Relaxed crystal structures

AgGaSiS4 (I-4), relaxed in r2SCAN:
{"group": "I-4", "cell": {"a": 5.583, "c": 9.672}, "sites": [["Ag", "2a", 0, 0, 0], ["Si", "2b", 0, 0, 0.5], ["Ga", "2c", 0, 0.5, 0.25], ["S", "8g", 0.28, 0.2827, 0.1303]]}

Sr3Ga2TiO8 (Pc), relaxed in r2SCAN:
{"group": "Pc", "cell": {"a": 11.736, "b": 5.58, "c": 5.488, "beta": 89.95}, "sites": [["Sr", "2a", 0.182, 0.7645, 0.5], ["Sr", "2a", 0.4783, 0.7522, 0.5026], ["Sr", "2a", 0.8086, 0.7669, 0.4971], ["Ga", "2a", -0.0059, 0.6784, 0.9637], ["Ga", "2a", 0.3204, 0.7478, 0.0034], ["Ti", "2a", 0.6504, 0.746, 1.0009], ["O", "2a", -0.0061, 0.6158, 0.6275], ["O", "2a", 0.1379, 0.7961, 0.0195], ["O", "2a", 0.8502, 0.7964, 0.0188], ["O", "2a", 0.4978, 0.7233, 0.0041], ["O", "2a", 0.3334, 0.0019, 0.2516], ["O", "2a", 0.317, 0.4993, 0.2532], ["O", "2a", 0.656, 1.0027, 0.2504], ["O", "2a", 0.6744, 0.4992, 0.2526]]}

Ca3Ga2TiO8 (Pc), relaxed in r2SCAN:
{"group": "Pc", "cell": {"a": 11.142, "b": 5.503, "c": 5.399, "beta": 89.8}, "sites": [["Ca", "2a", 0.185, 0.773, 0.485], ["Ca", "2a", 0.4804, 0.7632, 0.5347], ["Ca", "2a", 0.8125, 0.7772, 0.4876], ["Ga", "2a", -0.0024, 0.6828, 0.9604], ["Ga", "2a", 0.3213, 0.7425, 0.0101], ["Ti", "2a", 0.6604, 0.7389, 0.0078], ["O", "2a", -0.0032, 0.6247, 0.6149], ["O", "2a", 0.1392, 0.8244, 0.0431], ["O", "2a", 0.8541, 0.8228, 0.0391], ["O", "2a", 0.5017, 0.673, 1.002], ["O", "2a", 0.3484, 0.98, 0.2784], ["O", "2a", 0.3001, 0.473, 0.2356], ["O", "2a", 0.6496, 0.9881, 0.273], ["O", "2a", 0.7006, 0.4836, 0.2449]]}

LiGaTiO4 (P4122), relaxed in r2SCAN:
{"group": "P4_122", "cell": {"a": 5.86, "c": 8.182}, "sites": [["Li", "4a", 0, 0.2261, 0], ["Ti", "4b", 0.5, 0.2196, 0], ["Ga", "4c", 0.2581, 0.2581, 0.375], ["O", "8d", 0.9905, 0.2642, 0.256], ["O", "8d", 0.5124, 0.2635, 0.2373]]}

Ba3Ga2TiO8 (Pc), relaxed in r2SCAN:
{"group": "Pc", "cell": {"a": 12.059, "b": 5.884, "c": 5.789, "beta": 90.06}, "sites": [["Ba", "2a", 0.18, 0.7357, 0.5], ["Ba", "2a", 0.5009, 0.72, 0.482], ["Ba", "2a", 0.8309, 0.7455, 0.4857], ["Ga", "2a", 0.9916, 0.698, 0.9936], ["Ga", "2a", 0.3583, 0.7979, -0.03], ["Ti", "2a", 0.6727, 0.7685, 0.9621], ["O", "2a", 0.9922, 0.5053, 0.7397], ["O", "2a", 0.1188, 0.8482, -0.0036], ["O", "2a", 0.8438, 0.7946, 0.0012], ["O", "2a", 0.5184, 0.7571, 0.0002], ["O", "2a", 0.3426, -0.0337, 0.2379], ["O", "2a", 0.3313, 0.4506, 0.2994], ["O", "2a", 0.6736, 0.0014, 0.2498], ["O", "2a", 0.6817, 0.48, 0.2637]]}

Sr3Ga2TiO8 (P21), relaxed in r2SCAN:
{"group": "P2_1", "cell": {"a": 11.686, "b": 5.488, "c": 5.583, "beta": 90.06}, "sites": [["Sr", "2a", 0.1874, 0.499, 0.7664], ["Sr", "2a", 0.4997, 0.5031, 0.7546], ["Sr", "2a", 0.8132, 0.4986, 0.7669], ["Ga", "2a", 0.0004, 0.9638, 0.6783], ["Ga", "2a", 0.3316, 0.0028, 0.7476], ["Ti", "2a", 0.6586, 0.0028, 0.7443], ["O", "2a", 0.0001, 0.6277, 0.6155], ["O", "2a", 0.1457, 0.0185, 0.7947], ["O", "2a", 0.8566, 0.0192, 0.7978], ["O", "2a", 0.5015, 0.0042, 0.7205], ["O", "2a", 0.3396, 0.2521, 0.0032], ["O", "2a", 0.3208, 0.2541, 0.4969], ["O", "2a", 0.6603, 0.25, 0.001], ["O", "2a", 0.679, 0.2515, 0.5015]]}

Sr3Ga2TiO8 (Pm), relaxed in r2SCAN:
{"group": "Pm", "cell": {"a": 5.583, "b": 11.698, "c": 5.484, "beta": 89.95}, "sites": [["Sr", "2c", 0.766, 0.187, 0.499], ["Sr", "2c", 0.2324, 0.1866, 0.9994], ["Sr", "1b", 0.7549, 0.5, 0.5037], ["Sr", "1b", 0.2483, 0.5, 0.0033], ["Ga", "1a", 0.6788, 0, 0.9654], ["Ga", "1a", 0.322, 0, 0.4636], ["Ga", "2c", 0.7474, 0.3382, 0.0032], ["Ti", "2c", 0.2556, 0.3359, 0.5032], ["O", "1a", 0.6141, 0, 0.6286], ["O", "1a", 0.3834, 0, 0.1281], ["O", "2c", 0.7975, 0.1437, 0.0206], ["O", "2c", 0.2051, 0.1453, 0.5177], ["O", "1b", 0.7142, 0.5, 0.0057], ["O", "1b", 0.2792, 0.5, 0.5041], ["O", "2c", 0.0051, 0.3388, 0.254], ["O", "2c", 0.0007, 0.339, 0.7491], ["O", "2c", 0.4958, 0.3195, 0.2558], ["O", "2c", 0.4973, 0.3199, 0.7506]]}

Sr3Ga2TiO8 (Pca21), relaxed in r2SCAN:
{"group": "Pca2_1", "cell": {"a": 11.166, "b": 11.688, "c": 5.49}, "sites": [["Sr", "4a", 0.1153, 0.1864, 0], ["Sr", "4a", 0.1206, 0.8124, 0.0004], ["Sr", "4a", 0.1256, 0.5047, 0.0047], ["Ga", "4a", 0.128, 0.6671, 0.5044], ["Ga", "4a", 0.1602, 0.001, 0.4663], ["Ti", "4a", 0.1238, 0.3398, 0.504], ["O", "4a", 0, 0.3393, 0.7527], ["O", "4a", 0.0021, 0.3391, 0.2527], ["O", "4a", 0.1001, 0.1449, 0.5202], ["O", "4a", 0.1027, 0.8558, 0.5209], ["O", "4a", 0.1382, 0.4959, 0.5058], ["O", "4a", 0.193, 0.0009, 0.1309], ["O", "4a", 0.2495, 0.319, 0.2546], ["O", "4a", 0.2496, 0.6759, 0.2539]]}
